Relaxed structures: Fm-3m CdO(100) on Pm-3m LaAlO3(100)

5 cells of CdO(100) on 4 of LaAlO3(100), with [031] along [010]; the film is strained by +1.5% and +1.5% in the plane and −1.2% along its normal. The learned potential PET-MAD placed the film on the substrate, for up to three pairs of terminations. DFT then relaxed up to 6 Å on each side of the interface, with the rest of the substrate held and the rest of the film rigid, and the same atoms of each slab alone.

The interface (20 Al, 50 Cd, 20 La and 110 O atoms), relaxed in r2SCAN+rVV10:
200
Lattice="7.5497 0 0 0 7.5497 0 0 0 56" pbc="T T F"
O 5.663 3.775 7.268
O 1.887 1.883 8.573
La 3.934 3.773 8.561
La 7.397 3.777 8.559
O 1.878 5.673 8.574
O 5.656 1.515 8.722
O 5.662 6.032 8.723
La 3.807 -0.001 8.841
La 7.521 7.549 8.841
O 5.663 3.773 10.353
O 1.889 0 10.539
Al 1.887 1.929 10.505
Al 1.886 5.62 10.505
O 0 1.873 10.554
O 3.774 1.874 10.557
Al 5.662 1.863 10.583
O 1.887 3.775 10.639
O 0 5.674 10.559
O 3.774 5.673 10.555
Al 5.662 5.685 10.584
O 5.662 7.548 10.845
La 0.015 3.777 12.446
La 3.756 3.777 12.445
La 0.033 0.003 12.477
La 3.739 0.002 12.476
O 1.886 1.855 12.453
O 5.664 2.01 12.455
O 5.661 5.537 12.454
O 1.888 5.694 12.453
O 1.887 0 14.342
O 5.662 0 14.342
O 0 1.887 14.342
Al 1.887 1.887 14.342
O 3.775 1.887 14.342
Al 5.662 1.887 14.342
O 1.887 3.775 14.342
O 5.662 3.775 14.342
O 0 5.662 14.342
Al 1.887 5.662 14.342
O 3.775 5.662 14.342
Al 5.662 5.662 14.342
La 0 0 16.229
La 3.775 0 16.229
O 1.887 1.887 16.229
O 5.662 1.887 16.229
La 0 3.775 16.229
La 3.775 3.775 16.229
O 1.887 5.662 16.229
O 5.662 5.662 16.229
O 1.887 0 18.117
O 5.662 0 18.117
O 0 1.887 18.117
Al 1.887 1.887 18.117
O 3.775 1.887 18.117
Al 5.662 1.887 18.117
O 1.887 3.775 18.117
O 5.662 3.775 18.117
O 0 5.662 18.117
Al 1.887 5.662 18.117
O 3.775 5.662 18.117
Al 5.662 5.662 18.117
La 0 0 20.004
La 3.775 0 20.004
O 1.887 1.887 20.004
O 5.662 1.887 20.004
La 0 3.775 20.004
La 3.775 3.775 20.004
O 1.887 5.662 20.004
O 5.662 5.662 20.004
O 1.947 0.012 21.835
O 5.734 3.765 21.807
O 0.009 1.815 21.911
Al 1.908 1.869 21.883
O 3.78 1.943 21.876
Al 5.653 1.895 21.918
O 1.836 3.78 21.931
O 3.768 5.612 21.862
Al 5.64 5.64 21.9
Al 1.896 5.697 21.881
O 7.538 5.739 21.911
O 5.598 7.54 22.021
La 0.037 3.779 23.701
La 0.058 0.012 23.794
O 1.963 1.808 23.802
O 5.648 2.023 23.849
La 3.696 3.775 23.784
O 5.554 5.416 23.815
O 1.903 5.814 23.761
La 3.728 0.004 23.881
O 1.913 3.83 25.439
O 7.458 5.511 25.438
O 7.518 2.161 25.562
O 3.754 5.639 25.638
Al 5.639 5.706 25.613
O 5.747 7.484 25.589
O 1.794 0.081 25.716
Al 5.783 1.692 25.729
Al 1.874 2.031 25.718
Al 1.758 5.65 25.66
O 3.969 2.079 25.765
O 5.694 4.955 27.346
Cd 0.036 3.682 27.465
O 1.396 5.526 27.647
O 6.157 1.755 27.685
O 1.853 2.303 27.672
Cd 1.553 0.148 27.943
Cd 3.532 5.112 27.858
Cd 4.025 2.066 28.004
Cd 6.028 7.094 27.971
O 3.807 7.36 28.265
Cd 6.753 1.439 30.128
Cd 2.154 2.813 30.146
O 7.525 3.623 30.137
Cd 0.814 5.776 30.125
O 1.368 0.576 30.214
O 4.521 2.201 30.241
Cd 5.344 4.372 30.19
O 3.058 4.961 30.187
O 6.169 6.573 30.181
Cd 3.767 7.346 30.346
Cd 1.503 0.571 32.499
O 6.788 1.326 32.499
Cd 4.523 2.081 32.499
O 2.258 2.836 32.499
Cd 7.543 3.591 32.499
O 5.278 4.346 32.499
Cd 3.013 5.101 32.499
O 0.748 5.856 32.499
Cd 6.033 6.611 32.499
O 3.768 7.366 32.499
O 1.503 0.571 34.824
Cd 6.788 1.326 34.824
O 4.523 2.081 34.824
Cd 2.258 2.836 34.824
O 7.543 3.591 34.824
Cd 5.278 4.346 34.824
O 3.013 5.101 34.824
Cd 0.748 5.856 34.824
O 6.033 6.611 34.824
Cd 3.768 7.366 34.824
Cd 1.503 0.571 37.148
O 6.788 1.326 37.148
Cd 4.523 2.081 37.148
O 2.258 2.836 37.148
Cd 7.543 3.591 37.148
O 5.278 4.346 37.148
Cd 3.013 5.101 37.148
O 0.748 5.856 37.148
Cd 6.033 6.611 37.148
O 3.768 7.366 37.148
O 1.503 0.571 39.473
Cd 6.788 1.326 39.473
O 4.523 2.081 39.473
Cd 2.258 2.836 39.473
O 7.543 3.591 39.473
Cd 5.278 4.346 39.473
O 3.013 5.101 39.473
Cd 0.748 5.856 39.473
O 6.033 6.611 39.473
Cd 3.768 7.366 39.473
Cd 1.503 0.571 41.798
O 6.788 1.326 41.798
Cd 4.523 2.081 41.798
O 2.258 2.836 41.798
Cd 7.543 3.591 41.798
O 5.278 4.346 41.798
Cd 3.013 5.101 41.798
O 0.748 5.856 41.798
Cd 6.033 6.611 41.798
O 3.768 7.366 41.798
O 1.503 0.571 44.123
Cd 6.788 1.326 44.123
O 4.523 2.081 44.123
Cd 2.258 2.836 44.123
O 7.543 3.591 44.123
Cd 5.278 4.346 44.123
O 3.013 5.101 44.123
Cd 0.748 5.856 44.123
O 6.033 6.611 44.123
Cd 3.768 7.366 44.123
Cd 1.503 0.569 46.43
O 6.787 1.326 46.42
Cd 4.523 2.079 46.43
O 2.257 2.836 46.42
Cd 7.543 3.589 46.43
O 5.277 4.346 46.42
Cd 3.013 5.099 46.43
O 0.748 5.856 46.42
Cd 6.033 6.609 46.43
O 3.768 7.366 46.42
O 1.501 0.571 48.735
Cd 6.789 1.324 48.722
O 4.521 2.081 48.735
Cd 2.259 2.834 48.722
O 7.541 3.591 48.735
Cd 5.279 4.344 48.722
O 3.011 5.101 48.735
Cd 0.749 5.854 48.722
O 6.031 6.611 48.735
Cd 3.769 7.364 48.722

The strained slab of Fm-3m CdO(100) alone (50 Cd and 50 O atoms), relaxed in r2SCAN+rVV10:
100
Lattice="7.5497 0 0 0 7.5497 0 0 0 34.56" pbc="T T F"
Cd 1.504 0.561 6.867
O 6.786 1.319 6.856
Cd 4.524 2.071 6.867
O 2.256 2.829 6.856
Cd 7.544 3.581 6.867
O 5.276 4.338 6.856
Cd 3.014 5.091 6.867
O 0.746 5.848 6.856
Cd 6.034 6.601 6.867
O 3.766 7.358 6.856
O 1.502 0.564 9.169
Cd 6.787 1.316 9.161
O 4.522 2.074 9.169
Cd 2.257 2.826 9.161
O 7.542 3.584 9.169
Cd 5.277 4.336 9.161
O 3.012 5.093 9.169
Cd 0.747 5.846 9.161
O 6.032 6.604 9.169
Cd 3.767 7.356 9.161
Cd 1.503 0.564 11.468
O 6.788 1.319 11.468
Cd 4.523 2.074 11.468
O 2.258 2.828 11.468
Cd 7.543 3.583 11.468
O 5.278 4.338 11.468
Cd 3.013 5.093 11.468
O 0.748 5.848 11.468
Cd 6.033 6.603 11.468
O 3.768 7.358 11.468
O 1.503 0.564 13.793
Cd 6.788 1.319 13.793
O 4.523 2.074 13.793
Cd 2.258 2.828 13.793
O 7.543 3.583 13.793
Cd 5.278 4.338 13.793
O 3.013 5.093 13.793
Cd 0.748 5.848 13.793
O 6.033 6.603 13.793
Cd 3.768 7.358 13.793
Cd 1.503 0.564 16.118
O 6.788 1.319 16.118
Cd 4.523 2.074 16.118
O 2.258 2.828 16.118
Cd 7.543 3.583 16.118
O 5.278 4.338 16.118
Cd 3.013 5.093 16.118
O 0.748 5.848 16.118
Cd 6.033 6.603 16.118
O 3.768 7.358 16.118
O 1.503 0.564 18.443
Cd 6.788 1.319 18.443
O 4.523 2.074 18.443
Cd 2.258 2.828 18.443
O 7.543 3.583 18.443
Cd 5.278 4.338 18.443
O 3.013 5.093 18.443
Cd 0.748 5.848 18.443
O 6.033 6.603 18.443
Cd 3.768 7.358 18.443
Cd 1.503 0.564 20.768
O 6.788 1.319 20.768
Cd 4.523 2.074 20.768
O 2.258 2.828 20.768
Cd 7.543 3.583 20.768
O 5.278 4.338 20.768
Cd 3.013 5.093 20.768
O 0.748 5.848 20.768
Cd 6.033 6.603 20.768
O 3.768 7.358 20.768
O 1.503 0.564 23.093
Cd 6.788 1.319 23.093
O 4.523 2.074 23.093
Cd 2.258 2.828 23.093
O 7.543 3.583 23.093
Cd 5.278 4.338 23.093
O 3.013 5.093 23.093
Cd 0.748 5.848 23.093
O 6.033 6.603 23.093
Cd 3.768 7.358 23.093
Cd 1.503 0.561 25.399
O 6.787 1.319 25.39
Cd 4.523 2.071 25.399
O 2.257 2.829 25.39
Cd 7.543 3.581 25.399
O 5.277 4.339 25.39
Cd 3.013 5.091 25.399
O 0.747 5.848 25.39
Cd 6.032 6.601 25.399
O 3.767 7.359 25.39
O 1.501 0.563 27.704
Cd 6.789 1.316 27.691
O 4.521 2.073 27.704
Cd 2.259 2.826 27.691
O 7.54 3.583 27.704
Cd 5.279 4.336 27.691
O 3.011 5.093 27.704
Cd 0.749 5.846 27.691
O 6.03 6.603 27.704
Cd 3.769 7.356 27.691

The interface (20 Al, 50 Cd, 20 La and 110 O atoms), relaxed in r2SCAN+rVV10:
200
Lattice="7.5497 0 0 0 7.5497 0 0 0 53.76" pbc="T T F"
O 0.111 2.016 6.508
O 3.663 2.019 6.506
O 0.109 5.532 6.508
O 3.662 5.53 6.507
O 5.662 7.549 6.519
Al 5.663 1.917 6.561
O 5.663 3.774 6.608
Al 5.663 5.633 6.562
Al 1.887 1.713 6.667
Al 1.886 5.838 6.668
O 1.888 0 6.797
La 3.849 0.001 8.388
La 7.475 0.002 8.388
O 5.661 1.831 8.404
O 1.887 2.134 8.411
La 3.841 3.777 8.382
La 7.483 3.776 8.383
O 1.887 5.41 8.41
O 5.661 5.715 8.404
O 1.886 7.548 10.177
Al 1.888 1.913 10.294
O 3.782 1.868 10.292
Al 5.662 1.879 10.313
O 7.543 1.874 10.292
O 5.661 3.774 10.262
Al 1.888 5.634 10.294
O 3.781 5.678 10.291
Al 5.662 5.668 10.312
O 7.543 5.672 10.292
O 5.666 7.549 10.322
O 1.892 3.774 10.428
La 0 0 12.175
La 3.775 0 12.175
O 1.887 1.887 12.175
O 5.662 1.887 12.175
La 0 3.775 12.175
La 3.775 3.775 12.175
O 1.887 5.662 12.175
O 5.662 5.662 12.175
O 1.887 0 14.062
O 5.662 0 14.062
O 0 1.887 14.062
Al 1.887 1.887 14.062
O 3.775 1.887 14.062
Al 5.662 1.887 14.062
O 1.887 3.775 14.062
O 5.662 3.775 14.062
O 0 5.662 14.062
Al 1.887 5.662 14.062
O 3.775 5.662 14.062
Al 5.662 5.662 14.062
La 0 0 15.95
La 3.775 0 15.95
O 1.887 1.887 15.95
O 5.662 1.887 15.95
La 0 3.775 15.95
La 3.775 3.775 15.95
O 1.887 5.662 15.95
O 5.662 5.662 15.95
O 1.887 0 17.837
O 5.662 0 17.837
O 0 1.887 17.837
Al 1.887 1.887 17.837
O 3.775 1.887 17.837
Al 5.662 1.887 17.837
O 1.887 3.775 17.837
O 5.662 3.775 17.837
O 0 5.662 17.837
Al 1.887 5.662 17.837
O 3.775 5.662 17.837
Al 5.662 5.662 17.837
O 5.711 1.838 19.741
O 1.859 2.001 19.734
La 0.01 3.776 19.727
La 3.77 3.782 19.741
O 1.873 5.548 19.733
O 5.677 5.712 19.736
La 3.781 7.545 19.72
La 7.527 7.541 19.706
O 1.807 0.005 21.337
O 5.623 3.767 21.543
Al 1.915 1.847 21.611
O 3.795 1.853 21.571
Al 5.654 1.902 21.643
Al 5.647 5.648 21.642
Al 1.893 5.693 21.631
O 3.778 5.713 21.572
O 5.716 0.015 21.719
O 7.539 5.63 21.663
O 0.004 1.922 21.757
O 1.913 3.761 21.785
La 0.2 0.092 23.447
O 2.117 1.451 23.497
La 7.325 3.873 23.512
O 1.956 6.053 23.475
La 3.929 7.435 23.5
La 3.521 3.616 23.59
O 5.594 5.59 23.592
O 5.574 1.991 23.703
O 1.579 3.704 24.698
O 0.186 0.896 26.048
O 4.577 7.399 26.119
Cd 5.686 1.969 26.156
Cd 2.465 0.674 26.392
O 3.655 2.915 26.383
O 6.419 4.345 26.387
Cd 4.166 5.186 26.468
Cd 7.197 6.384 26.477
Cd 1.268 3.696 26.67
O 1.951 5.96 26.67
O 2.621 0.676 28.718
Cd 0.333 1.268 28.693
O 5.709 2.006 28.668
Cd 3.489 2.831 28.691
Cd 6.387 4.282 28.711
O 7.091 6.611 28.744
Cd 4.872 7.392 28.652
O 1.096 3.492 28.77
O 4.194 5.12 28.761
Cd 1.912 5.922 28.818
Cd 2.639 0.563 31.029
O 0.374 1.318 31.029
Cd 5.659 2.073 31.029
O 3.394 2.828 31.029
Cd 1.129 3.583 31.029
O 6.414 4.338 31.029
Cd 4.149 5.093 31.029
O 1.884 5.848 31.029
Cd 7.169 6.603 31.029
O 4.904 7.358 31.029
O 2.639 0.563 33.354
Cd 0.374 1.318 33.354
O 5.659 2.073 33.354
Cd 3.394 2.828 33.354
O 1.129 3.583 33.354
Cd 6.414 4.338 33.354
O 4.149 5.093 33.354
Cd 1.884 5.848 33.354
O 7.169 6.603 33.354
Cd 4.904 7.358 33.354
Cd 2.639 0.563 35.678
O 0.374 1.318 35.678
Cd 5.659 2.073 35.678
O 3.394 2.828 35.678
Cd 1.129 3.583 35.678
O 6.414 4.338 35.678
Cd 4.149 5.093 35.678
O 1.884 5.848 35.678
Cd 7.169 6.603 35.678
O 4.904 7.358 35.678
O 2.639 0.563 38.003
Cd 0.374 1.318 38.003
O 5.659 2.073 38.003
Cd 3.394 2.828 38.003
O 1.129 3.583 38.003
Cd 6.414 4.338 38.003
O 4.149 5.093 38.003
Cd 1.884 5.848 38.003
O 7.169 6.603 38.003
Cd 4.904 7.358 38.003
Cd 2.639 0.563 40.328
O 0.374 1.318 40.328
Cd 5.659 2.073 40.328
O 3.394 2.828 40.328
Cd 1.129 3.583 40.328
O 6.414 4.338 40.328
Cd 4.149 5.093 40.328
O 1.884 5.848 40.328
Cd 7.169 6.603 40.328
O 4.904 7.358 40.328
O 2.639 0.563 42.653
Cd 0.374 1.318 42.653
O 5.659 2.073 42.653
Cd 3.394 2.828 42.653
O 1.129 3.583 42.653
Cd 6.414 4.338 42.653
O 4.149 5.093 42.653
Cd 1.884 5.848 42.653
O 7.169 6.603 42.653
Cd 4.904 7.358 42.653
Cd 2.639 0.561 44.96
O 0.374 1.318 44.95
Cd 5.659 2.071 44.96
O 3.394 2.828 44.95
Cd 1.129 3.58 44.96
O 6.413 4.338 44.95
Cd 4.149 5.09 44.96
O 1.884 5.848 44.95
Cd 7.169 6.6 44.96
O 4.904 7.358 44.95
O 2.637 0.563 47.265
Cd 0.375 1.316 47.252
O 5.657 2.073 47.265
Cd 3.395 2.826 47.252
O 1.127 3.583 47.265
Cd 6.415 4.336 47.252
O 4.147 5.093 47.265
Cd 1.885 5.846 47.252
O 7.167 6.603 47.265
Cd 4.905 7.356 47.252

The interface (20 Al, 50 Cd, 20 La and 110 O atoms), relaxed in r2SCAN+rVV10:
200
Lattice="7.5497 0 0 0 7.5497 0 0 0 56" pbc="T T F"
O 5.934 1.886 6.99
O 5.935 5.662 6.99
La 7.214 0.001 7.2
La 7.213 3.775 7.2
O 1.81 0 8.681
O 1.813 3.774 8.682
O 0.097 1.887 8.836
Al 5.506 1.888 8.833
O 0.097 5.66 8.835
Al 5.505 5.664 8.833
O 5.719 0 8.974
Al 1.943 1.887 9.019
O 5.716 3.775 8.973
Al 1.943 5.662 9.018
O 3.734 1.888 9.074
O 3.733 5.665 9.073
La 3.81 0.002 10.764
La 7.515 0.005 10.798
O 1.842 1.884 10.82
O 5.708 1.887 10.786
La 3.811 3.779 10.763
La 7.513 3.778 10.798
O 1.843 5.661 10.819
O 5.706 5.66 10.786
O 1.887 0 12.684
O 5.662 0 12.684
O 0 1.887 12.684
Al 1.887 1.887 12.684
O 3.775 1.887 12.684
Al 5.662 1.887 12.684
O 1.887 3.775 12.684
O 5.662 3.775 12.684
O 0 5.662 12.684
Al 1.887 5.662 12.684
O 3.775 5.662 12.684
Al 5.662 5.662 12.684
La 0 0 14.572
La 3.775 0 14.572
O 1.887 1.887 14.572
O 5.662 1.887 14.572
La 0 3.775 14.572
La 3.775 3.775 14.572
O 1.887 5.662 14.572
O 5.662 5.662 14.572
O 1.887 0 16.459
O 5.662 0 16.459
O 0 1.887 16.459
Al 1.887 1.887 16.459
O 3.775 1.887 16.459
Al 5.662 1.887 16.459
O 1.887 3.775 16.459
O 5.662 3.775 16.459
O 0 5.662 16.459
Al 1.887 5.662 16.459
O 3.775 5.662 16.459
Al 5.662 5.662 16.459
La 0 0 18.346
La 3.775 0 18.346
O 1.887 1.887 18.346
O 5.662 1.887 18.346
La 0 3.775 18.346
La 3.775 3.775 18.346
O 1.887 5.662 18.346
O 5.662 5.662 18.346
O 5.724 0.001 20.226
O 3.768 1.827 20.205
Al 1.887 1.893 20.241
Al 5.663 1.89 20.227
O 1.946 3.775 20.237
O 5.602 3.776 20.232
O 0.007 5.605 20.246
Al 1.884 5.659 20.239
O 3.771 5.724 20.221
Al 5.669 5.662 20.225
O 1.83 0.001 20.267
O 0.006 1.947 20.266
O 5.582 1.883 22.102
La 3.742 3.779 22.118
O 5.624 5.673 22.101
La 3.74 7.549 22.088
O 1.962 1.916 22.156
La 0.046 3.783 22.179
O 1.937 5.637 22.15
La 0.029 7.549 22.168
O 7.505 1.875 23.85
Al 5.719 1.906 23.894
Al 5.727 5.655 23.897
O 7.515 5.685 23.894
O 1.97 7.546 23.916
O 1.927 3.783 24.001
Al 1.731 1.876 24.1
O 3.88 5.639 24.112
Al 1.748 5.682 24.106
O 5.591 0.007 24.182
O 3.876 1.923 24.162
O 5.619 3.779 24.177
La 3.614 0.03 25.678
La 3.522 3.814 25.738
O 2.054 1.804 25.943
O 2.168 5.706 25.983
Cd 1.113 1.366 27.872
O 4.942 4.87 27.934
O 3.747 0.404 28.133
Cd 7.228 4.28 28.107
O 6.511 2.065 28.198
Cd 2.527 5.762 28.211
O 2.113 3.499 28.251
O 0.339 6.533 28.279
Cd 5.834 7.219 28.266
Cd 4.313 2.644 28.427
O 1.264 1.223 30.422
Cd 3.465 0.454 30.491
Cd 6.584 1.982 30.505
Cd 1.954 3.48 30.495
O 7.232 4.269 30.471
Cd 4.994 5.01 30.46
O 2.766 5.761 30.475
Cd 0.467 6.54 30.525
O 5.719 7.265 30.535
O 4.279 2.74 30.59
O 3.495 0.477 32.804
Cd 1.23 1.232 32.804
O 6.515 1.987 32.804
Cd 4.25 2.742 32.804
O 1.985 3.497 32.804
Cd 7.27 4.252 32.804
O 5.005 5.007 32.804
Cd 2.74 5.762 32.804
O 0.475 6.517 32.804
Cd 5.76 7.272 32.804
Cd 3.495 0.477 35.129
O 1.23 1.232 35.129
Cd 6.515 1.987 35.129
O 4.25 2.742 35.129
Cd 1.985 3.497 35.129
O 7.27 4.252 35.129
Cd 5.005 5.007 35.129
O 2.74 5.762 35.129
Cd 0.475 6.517 35.129
O 5.76 7.272 35.129
O 3.495 0.477 37.453
Cd 1.23 1.232 37.453
O 6.515 1.987 37.453
Cd 4.25 2.742 37.453
O 1.985 3.497 37.453
Cd 7.27 4.252 37.453
O 5.005 5.007 37.453
Cd 2.74 5.762 37.453
O 0.475 6.517 37.453
Cd 5.76 7.272 37.453
Cd 3.495 0.477 39.778
O 1.23 1.232 39.778
Cd 6.515 1.987 39.778
O 4.25 2.742 39.778
Cd 1.985 3.497 39.778
O 7.27 4.252 39.778
Cd 5.005 5.007 39.778
O 2.74 5.762 39.778
Cd 0.475 6.517 39.778
O 5.76 7.272 39.778
O 3.495 0.477 42.103
Cd 1.23 1.232 42.103
O 6.515 1.987 42.103
Cd 4.25 2.742 42.103
O 1.985 3.497 42.103
Cd 7.27 4.252 42.103
O 5.005 5.007 42.103
Cd 2.74 5.762 42.103
O 0.475 6.517 42.103
Cd 5.76 7.272 42.103
Cd 3.495 0.477 44.428
O 1.23 1.232 44.428
Cd 6.515 1.987 44.428
O 4.25 2.742 44.428
Cd 1.985 3.497 44.428
O 7.27 4.252 44.428
Cd 5.005 5.007 44.428
O 2.74 5.762 44.428
Cd 0.475 6.517 44.428
O 5.76 7.272 44.428
O 3.494 0.477 46.725
Cd 1.23 1.23 46.735
O 6.514 1.987 46.725
Cd 4.25 2.74 46.735
O 1.985 3.497 46.725
Cd 7.27 4.249 46.735
O 5.004 5.007 46.725
Cd 2.74 5.759 46.735
O 0.475 6.517 46.725
Cd 5.76 7.269 46.735
Cd 3.496 0.475 49.027
O 1.228 1.232 49.04
Cd 6.516 1.985 49.027
O 4.248 2.742 49.04
Cd 1.986 3.495 49.027
O 7.268 4.252 49.04
Cd 5.006 5.005 49.027
O 2.738 5.762 49.04
Cd 0.476 6.515 49.027
O 5.758 7.271 49.04
